Relaxed surfaces of Mn2AlCu (Fm-3m)

Miller indices refer to the conventional cell with roughly a = 6.0 Å. A slab's termination, or an adsorbate's site, needn't be the most stable one. Unless it was free, the lattice is the bulk crystal's, which may come from another functional.

A (110) slab (5 Al, 5 Cu and 10 Mn atoms), relaxed in r2SCAN with the first 4 atoms held:
20
Lattice="4.2505 0 0 0 6.0111 0 0 0 22.7809" pbc="T T F"
Al 0 0 11.39
Mn 2.125 1.503 11.39
Cu 0 3.006 11.39
Mn 2.125 4.508 11.39
Al 0 0.001 6.899
Mn 2.125 1.503 7.117
Mn 2.125 4.51 7.119
Cu 0 3.006 7.263
Mn 0 1.451 9.237
Mn 0 4.56 9.238
Cu 2.125 0 9.288
Al 2.125 3.005 9.264
Cu 2.125 0 13.493
Mn 0 1.451 13.543
Al 2.125 3.005 13.517
Mn 0 4.56 13.543
Cu 0 3.006 15.518
Mn 2.125 1.503 15.664
Mn 2.125 4.51 15.662
Al 0 0.001 15.882

A (100) slab (4 Al, 4 Cu and 8 Mn atoms), relaxed in r2SCAN with the first 8 atoms held:
16
Lattice="4.2505 0 0 0 4.2505 0 0 0 24.7994" pbc="T T F"
Mn 2.125 0 10.146
Mn 0 2.125 10.146
Cu 0 0 11.648
Al 2.125 2.125 11.648
Mn 2.125 0 13.151
Mn 0 2.125 13.151
Al 0 0 14.654
Cu 2.125 2.125 14.654
Mn 2.125 0 7.047
Mn 0 2.125 7.048
Al 0 0 8.63
Cu 2.125 2.125 8.59
Mn 2.125 0 16.156
Mn 0 2.125 16.156
Cu 0 0 17.558
Al 2.125 2.125 17.676

A (111) slab (6 Al, 6 Cu and 12 Mn atoms), relaxed in r2SCAN with the first 10 atoms held:
24
Lattice="4.2505 0 0 0 7.362 0 0 0 24.6915" pbc="T T F"
Cu 2.125 1.227 10.61
Cu 0 4.908 10.61
Mn 0 0 11.478
Mn 2.125 3.681 11.478
Al 0 2.454 12.346
Al 2.125 6.135 12.346
Mn 2.125 1.227 13.213
Mn 0 4.908 13.213
Cu 0 0 14.081
Cu 2.125 3.681 14.081
Cu 0 2.42 7.487
Mn 2.125 1.027 7.896
Mn 0 4.978 8.08
Al 2.125 3.535 8.621
Al 0 0.078 8.887
Mn 2.125 6.047 9.61
Mn 0 2.511 9.855
Mn 0 2.397 14.837
Mn 2.125 6.223 15.082
Al 0 4.83 15.805
Al 2.125 1.373 16.071
Mn 0 7.292 16.611
Mn 2.125 3.881 16.796
Cu 0 2.488 17.205

A (331) slab (16 Al, 16 Cu and 32 Mn atoms), relaxed in r2SCAN with the first 22 atoms held:
64
Lattice="8.5009 0 0 2.1252 9.2637 0 0 0 25.3123" pbc="T T F"
Mn 2.125 5.363 10.932
Mn 6.376 5.363 10.932
Cu 4.25 3.9 11.277
Cu 8.501 3.9 11.277
Mn 2.125 2.438 11.622
Mn 6.376 2.438 11.622
Al 4.25 0.975 11.967
Al 8.501 0.975 11.967
Mn 4.25 8.776 12.311
Mn 8.501 8.776 12.311
Cu 2.125 7.313 12.656
Cu 6.376 7.313 12.656
Mn 4.25 5.851 13.001
Mn 8.501 5.851 13.001
Al 2.125 4.388 13.346
Al 6.376 4.388 13.346
Mn 4.25 2.925 13.69
Mn 8.501 2.925 13.69
Cu 2.125 1.463 14.035
Cu 6.376 1.463 14.035
Mn 0 0 14.38
Mn 4.25 0 14.38
Cu 3.985 2.651 7.432
Mn 1.726 1.286 7.504
Al 6.122 9.244 7.533
Mn 6.268 1.289 7.632
Al 10.38 8.903 7.611
Mn 8.18 7.745 8.138
Mn 4.116 7.772 8.225
Cu 6.185 6.283 8.627
Cu 1.895 6.477 8.606
Mn 8.4 4.894 8.85
Mn 4.012 4.994 8.782
Al 6.174 3.578 8.962
Al 2.057 3.385 9.083
Mn 8.341 1.976 9.408
Mn 4.284 1.88 9.636
Cu 2.083 0.557 9.941
Cu 6.403 0.382 9.998
Mn 6.324 8.35 10.147
Mn 2.176 8.324 10.261
Al 4.267 6.811 10.629
Al 8.498 6.868 10.581
Al 4.234 7.816 14.684
Al 8.504 7.759 14.731
Mn 6.325 6.303 15.051
Mn 2.177 6.277 15.166
Cu 8.474 4.982 15.315
Cu 4.293 4.806 15.371
Mn 2.092 3.484 15.676
Mn 6.537 3.388 15.905
Al 4.32 1.979 16.229
Al 8.703 1.785 16.35
Mn 2.365 0.369 16.531
Mn 6.478 0.469 16.462
Cu 6.607 8.149 16.706
Cu 2.317 8.343 16.685
Mn 4.386 6.855 17.087
Mn 8.823 6.882 17.174
Mn 8.61 4.074 17.68
Al 6.624 5.723 17.701
Mn 4.652 4.076 17.808
Al 2.381 5.382 17.779
Cu 2.392 2.713 17.88

A (211) slab (9 Al, 9 Cu and 18 Mn atoms), relaxed in r2SCAN with the first 12 atoms held:
36
Lattice="4.2505 0 0 0 10.4115 0 0 0 24.096" pbc="T T F"
Cu 2.125 1.735 10.821
Mn 2.125 4.338 10.821
Al 2.125 6.941 10.821
Mn 2.125 9.544 10.821
Mn 0 0.868 12.048
Al 0 3.47 12.048
Mn 0 6.073 12.048
Cu 0 8.676 12.048
Al 2.125 0 13.275
Mn 2.125 2.603 13.275
Cu 2.125 5.206 13.275
Mn 2.125 7.809 13.275
Al 0 6.857 7.265
Mn 0 9.471 7.269
Mn 0 4.272 7.374
Cu 0 1.629 7.486
Al 2.125 2.903 8.017
Cu 2.125 8.124 8.129
Mn 2.125 0.315 8.151
Mn 2.125 5.583 8.245
Mn 0 2.882 9.632
Mn 0 8.04 9.624
Al 0 0.257 9.663
Cu 0 5.47 9.682
Cu 0 1.472 14.415
Al 0 6.684 14.434
Mn 0 4.059 14.463
Mn 0 9.312 14.473
Mn 2.125 1.36 15.851
Mn 2.125 6.628 15.945
Cu 2.125 9.23 15.967
Al 2.125 4.04 16.078
Cu 0 5.314 16.61
Mn 0 2.67 16.721
Al 0 0.086 16.831
Mn 0 7.883 16.828
